Relaxed structures from a DFT study of ZnEt2 adsorbed on bare NiSi(010), in the setting Pnma, whose b is the shortest axis

They can include metastable forms and reference structures, such as a clean host or a free molecule. Learned potentials proposed many of the starting structures, and made any amorphous part.

A slab (C4H10Ni80Si80Zn), relaxed in rev-vdW-DF2 with the first 64 atoms held:
175
Lattice="15.1925 0 0 -1.3054 15.1363 0 0 0 31.279" pbc="T T F"
Si 0.968 0.356 5.045
Si 8.564 0.356 5.045
Si 4.069 0.995 5.045
Si 11.666 0.995 5.045
Ni 6.34 1.21 5.045
Ni 13.935 1.21 5.045
Ni 0.987 2.635 5.045
Ni 8.583 2.635 5.045
Si 4.44 4.14 5.045
Si 12.036 4.14 5.045
Si -0.054 4.779 5.045
Si 7.541 4.779 5.045
Ni 2.215 4.993 5.045
Ni 9.812 4.993 5.045
Ni 4.459 6.42 5.045
Ni 12.055 6.42 5.045
Si 0.315 7.924 5.045
Si 7.912 7.924 5.045
Si 3.417 8.563 5.045
Si 11.013 8.563 5.045
Ni 5.687 8.777 5.045
Ni 13.284 8.777 5.045
Ni 0.334 10.204 5.045
Ni 7.93 10.204 5.045
Si 3.787 11.708 5.045
Si 11.383 11.708 5.045
Si -0.707 12.347 5.045
Si 6.888 12.347 5.045
Ni 1.562 12.562 5.045
Ni 9.159 12.562 5.045
Ni 3.806 13.988 5.045
Ni 11.402 13.988 5.045
Ni 2.485 1.148 6.734
Ni 10.081 1.148 6.734
Ni 4.728 2.574 6.734
Ni 12.325 2.574 6.734
Si 6.998 2.789 6.734
Si 14.594 2.789 6.734
Si 2.504 3.429 6.734
Si 10.1 3.429 6.734
Ni 5.957 4.932 6.734
Ni 13.553 4.932 6.734
Ni 0.604 6.359 6.734
Ni 8.2 6.359 6.734
Si 2.874 6.574 6.734
Si 10.47 6.574 6.734
Si 5.975 7.212 6.734
Si 13.572 7.212 6.734
Ni 1.832 8.717 6.734
Ni 9.428 8.717 6.734
Ni 4.076 10.143 6.734
Ni 11.672 10.143 6.734
Si 6.346 10.357 6.734
Si 13.942 10.357 6.734
Si 1.851 10.996 6.734
Si 9.447 10.996 6.734
Ni 5.304 12.5 6.734
Ni 12.9 12.5 6.734
Ni -0.048 13.926 6.734
Ni 7.547 13.926 6.734
Si 2.221 14.141 6.734
Si 9.818 14.141 6.734
Si 5.323 14.781 6.734
Si 12.919 14.781 6.734
Si 8.453 0.47 8.273
Si 11.795 0.896 8.275
Si 11.929 4.257 8.272
Si 0.065 4.687 8.279
Si 0.209 8.032 8.276
Si 3.537 8.47 8.275
Si 3.686 11.834 8.276
Si 7.007 12.249 8.273
Ni 6.292 1.282 8.431
Ni 8.536 2.719 8.423
Ni 2.311 4.952 8.43
Ni 9.758 5.071 8.434
Ni 4.529 6.381 8.414
Ni 11.998 6.513 8.431
Ni 5.782 8.732 8.435
Ni 13.231 8.852 8.439
Ni 8.008 10.156 8.439
Ni 0.278 10.29 8.424
Ni 9.253 12.517 8.419
Ni 1.508 12.636 8.426
Ni 3.756 14.094 8.448
Si 1.073 0.323 8.486
Si 4.012 1.096 8.51
Ni 14.041 1.158 8.451
Ni 1.073 2.6 8.453
Si 4.528 4.098 8.482
Si 7.492 4.854 8.486
Si 8.001 7.867 8.5
Si 10.957 8.655 8.49
Si 11.481 11.665 8.492
Si -0.765 12.434 8.486
Ni 11.493 13.945 8.453
Ni 10.105 1.133 9.733
Ni 12.295 2.598 9.733
Ni 13.562 4.924 9.741
Ni 0.588 6.375 9.743
Ni 1.849 8.701 9.732
Ni 4.061 10.168 9.726
Ni 5.332 12.518 9.743
Ni 7.537 13.946 9.717
Si 14.541 2.853 9.978
Si 10.144 3.397 9.991
Si 2.835 6.625 9.99
Si 13.634 7.177 9.998
Si 6.299 10.429 9.983
Si 1.912 10.957 9.982
Si 9.778 14.191 9.988
Si 5.402 14.803 10.055
Si 5.877 7.192 10.244
Si 13.971 10.268 10.246
Si 9.37 11.021 10.241
Si 2.225 14.043 10.229
Ni 4.722 2.637 10.29
Si 7.035 2.663 10.26
Si 2.497 3.481 10.27
Ni 5.996 4.907 10.25
Ni 8.176 6.4 10.328
Si 10.48 6.487 10.251
Ni 9.495 8.71 10.315
Ni 11.661 10.214 10.319
Ni 12.976 12.5 10.323
Ni -0.057 13.985 10.279
Si 12.913 14.828 10.292
Ni 2.54 1.151 10.37
Ni 13.677 1.538 11.599
Ni 8.916 2.385 11.618
Ni 0.793 2.926 11.637
Ni 1.937 5.307 11.63
Ni 12.365 6.165 11.616
Ni 5.402 9.067 11.585
Ni 0.68 9.931 11.623
Ni 8.866 12.874 11.623
Ni 4.103 13.736 11.597
Si 8.845 0.033 11.664
Si 4.413 0.711 11.682
Si 11.367 1.187 11.69
Si 12.2 3.831 11.704
Ni 10.052 4.801 11.693
Si -0.385 4.949 11.703
Ni 4.215 6.725 11.71
Si 0.518 7.59 11.718
Si 7.615 8.227 11.707
Si 11.365 8.308 11.72
Ni 13.588 8.586 11.704
Si 3.069 8.782 11.704
Ni 7.721 10.464 11.678
Si 4.003 11.387 11.701
Si 11.097 12.046 11.72
Si -0.331 12.07 11.695
Ni 1.88 12.356 11.701
Si 6.557 12.492 11.704
Ni 11.211 14.278 11.669
Si 7.794 4.536 11.811
Si 0.752 0.651 11.888
Ni 6.674 0.992 11.898
Si 4.182 4.465 11.909
Zn 5.782 3.068 12.983
C 1.026 0.04 13.678
H 0.638 14.561 13.683
H 13.53 13.487 13.807
H 6.743 0.629 13.924
H 1.259 0.959 14.247
H 8.687 2.278 14.25
C 6.586 1.682 14.255
C 13.744 14.436 14.327
H 12.822 15.039 14.299
H 5.719 1.61 14.934
C 7.84 2.201 14.952
H 7.693 3.202 15.383
H 13.96 14.195 15.38
H 8.15 1.524 15.767

A slab (C4H10Ni80Si80Zn), relaxed in vdW-DF2 with the first 64 atoms held:
175
Lattice="15.6532 0 0 -1.345 15.5953 0 0 0 32.2276" pbc="T T F"
Si 0.997 0.367 5.198
Si 8.824 0.367 5.198
Si 4.193 1.025 5.198
Si 12.02 1.025 5.198
Ni 6.532 1.247 5.198
Ni 14.358 1.247 5.198
Ni 1.017 2.715 5.198
Ni 8.843 2.715 5.198
Si 4.574 4.266 5.198
Si 12.401 4.266 5.198
Si -0.056 4.923 5.198
Si 7.77 4.923 5.198
Ni 2.282 5.145 5.198
Ni 10.109 5.145 5.198
Ni 4.594 6.615 5.198
Ni 12.42 6.615 5.198
Si 0.324 8.164 5.198
Si 8.151 8.164 5.198
Si 3.52 8.823 5.198
Si 11.347 8.823 5.198
Ni 5.859 9.043 5.198
Ni 13.686 9.043 5.198
Ni 0.344 10.514 5.198
Ni 8.17 10.514 5.198
Si 3.902 12.063 5.198
Si 11.729 12.063 5.198
Si -0.729 12.722 5.198
Si 7.097 12.722 5.198
Ni 1.609 12.943 5.198
Ni 9.436 12.943 5.198
Ni 3.921 14.412 5.198
Ni 11.748 14.412 5.198
Ni 2.56 1.183 6.938
Ni 10.387 1.183 6.938
Ni 4.872 2.652 6.938
Ni 12.699 2.652 6.938
Si 7.211 2.873 6.938
Si 15.037 2.873 6.938
Si 2.58 3.533 6.938
Si 10.406 3.533 6.938
Ni 6.138 5.082 6.938
Ni 13.964 5.082 6.938
Ni 0.623 6.552 6.938
Ni 8.449 6.552 6.938
Si 2.961 6.773 6.938
Si 10.788 6.773 6.938
Si 6.157 7.431 6.938
Si 13.984 7.431 6.938
Ni 1.888 8.981 6.938
Ni 9.714 8.981 6.938
Ni 4.2 10.45 6.938
Ni 12.026 10.45 6.938
Si 6.538 10.672 6.938
Si 14.365 10.672 6.938
Si 1.908 11.33 6.938
Si 9.734 11.33 6.938
Ni 5.465 12.88 6.938
Ni 13.291 12.88 6.938
Ni -0.05 14.349 6.938
Ni 7.776 14.349 6.938
Si 2.288 14.57 6.938
Si 10.115 14.57 6.938
Si 5.484 15.229 6.938
Si 13.311 15.229 6.938
Si 8.826 0.411 8.638
Si 12.068 1.035 8.642
Si 4.588 4.309 8.63
Si 12.392 4.316 8.631
Si -0.011 4.939 8.638
Si 0.322 8.218 8.625
Si 8.163 8.204 8.642
Si 3.566 8.832 8.635
Si 11.379 8.839 8.644
Si 3.911 12.11 8.635
Si 11.74 12.101 8.644
Si -0.685 12.749 8.648
Si 7.144 12.731 8.636
Si 1.031 0.399 8.667
Si 4.202 1.029 8.68
Ni 6.543 1.219 8.66
Ni 14.393 1.208 8.704
Ni 0.997 2.729 8.675
Ni 8.812 2.737 8.663
Si 7.792 4.936 8.663
Ni 2.313 5.117 8.675
Ni 10.115 5.127 8.658
Ni 4.574 6.63 8.658
Ni 12.386 6.64 8.659
Ni 5.886 9.02 8.656
Ni 13.697 9.03 8.651
Ni 0.316 10.538 8.66
Ni 8.151 10.528 8.658
Ni 1.63 12.921 8.667
Ni 9.46 12.915 8.662
Ni 3.889 14.431 8.666
Ni 11.726 14.427 8.665
Ni 4.862 2.691 10.328
Si 14.965 2.948 10.34
Ni 13.997 5.099 10.346
Ni 0.595 6.624 10.34
Ni 4.196 10.502 10.341
Ni 10.441 1.177 10.36
Ni 12.66 2.726 10.365
Si 7.159 2.896 10.391
Si 2.661 3.472 10.404
Si 10.411 3.494 10.382
Ni 6.176 5.057 10.424
Ni 8.426 6.609 10.377
Si 2.91 6.811 10.358
Si 10.734 6.784 10.392
Si 6.172 7.374 10.383
Si 13.993 7.403 10.374
Ni 1.941 8.967 10.356
Ni 9.772 8.966 10.385
Ni 12.005 10.506 10.377
Si 6.5 10.683 10.379
Si 14.312 10.661 10.391
Si 1.944 11.267 10.365
Si 9.748 11.28 10.396
Ni 5.536 12.859 10.363
Ni 13.352 12.856 10.381
Ni -0.064 14.408 10.438
Ni 7.762 14.404 10.366
Si 2.245 14.576 10.41
Si 10.06 14.586 10.377
Si 5.511 15.174 10.37
Si 13.365 15.164 10.425
Ni 2.609 1.146 10.517
Ni 14.39 1.3 11.812
Ni 0.99 2.826 11.84
Ni 2.311 5.168 11.842
Ni 6.59 1.233 11.902
Ni 8.837 2.755 11.916
Ni 10.131 5.143 11.919
Ni 4.565 6.68 11.897
Ni 12.415 6.653 11.912
Ni 5.878 9.039 11.895
Ni 13.719 9.03 11.93
Ni 0.363 10.499 11.897
Ni 8.158 10.542 11.919
Ni 1.682 12.9 11.898
Ni 9.462 12.946 11.911
Ni 3.95 14.42 11.904
Ni 11.734 14.454 11.895
Si 12.127 0.974 12.036
Si -0.579 12.595 11.984
Si 8.775 0.457 12.05
Si 4.34 0.937 12.077
Si 12.321 4.364 12.059
Si 0.024 4.922 12.05
Si 7.851 4.867 12.091
Si 0.244 8.213 12.07
Si 8.066 8.25 12.064
Si 3.596 8.793 12.064
Si 11.44 8.763 12.069
Si 3.858 12.121 12.059
Si 11.648 12.16 12.055
Si 7.188 12.653 12.063
Si 0.928 0.527 12.197
Si 4.515 4.372 12.161
C 1.303 0 14.024
H 0.81 14.909 14.035
Zn 5.181 3.08 14.105
H 14.088 14.053 14.39
H 1.638 0.927 14.507
H 14.914 0.087 14.821
C -1.228 15.003 14.816
H 6.089 0.253 15.34
H 7.533 1.26 15.303
C 6.599 1.08 15.842
C 5.719 2.344 15.901
H -0.94 14.814 15.854
H 4.786 2.151 16.439
H 6.232 3.16 16.418
H 6.863 0.74 16.85
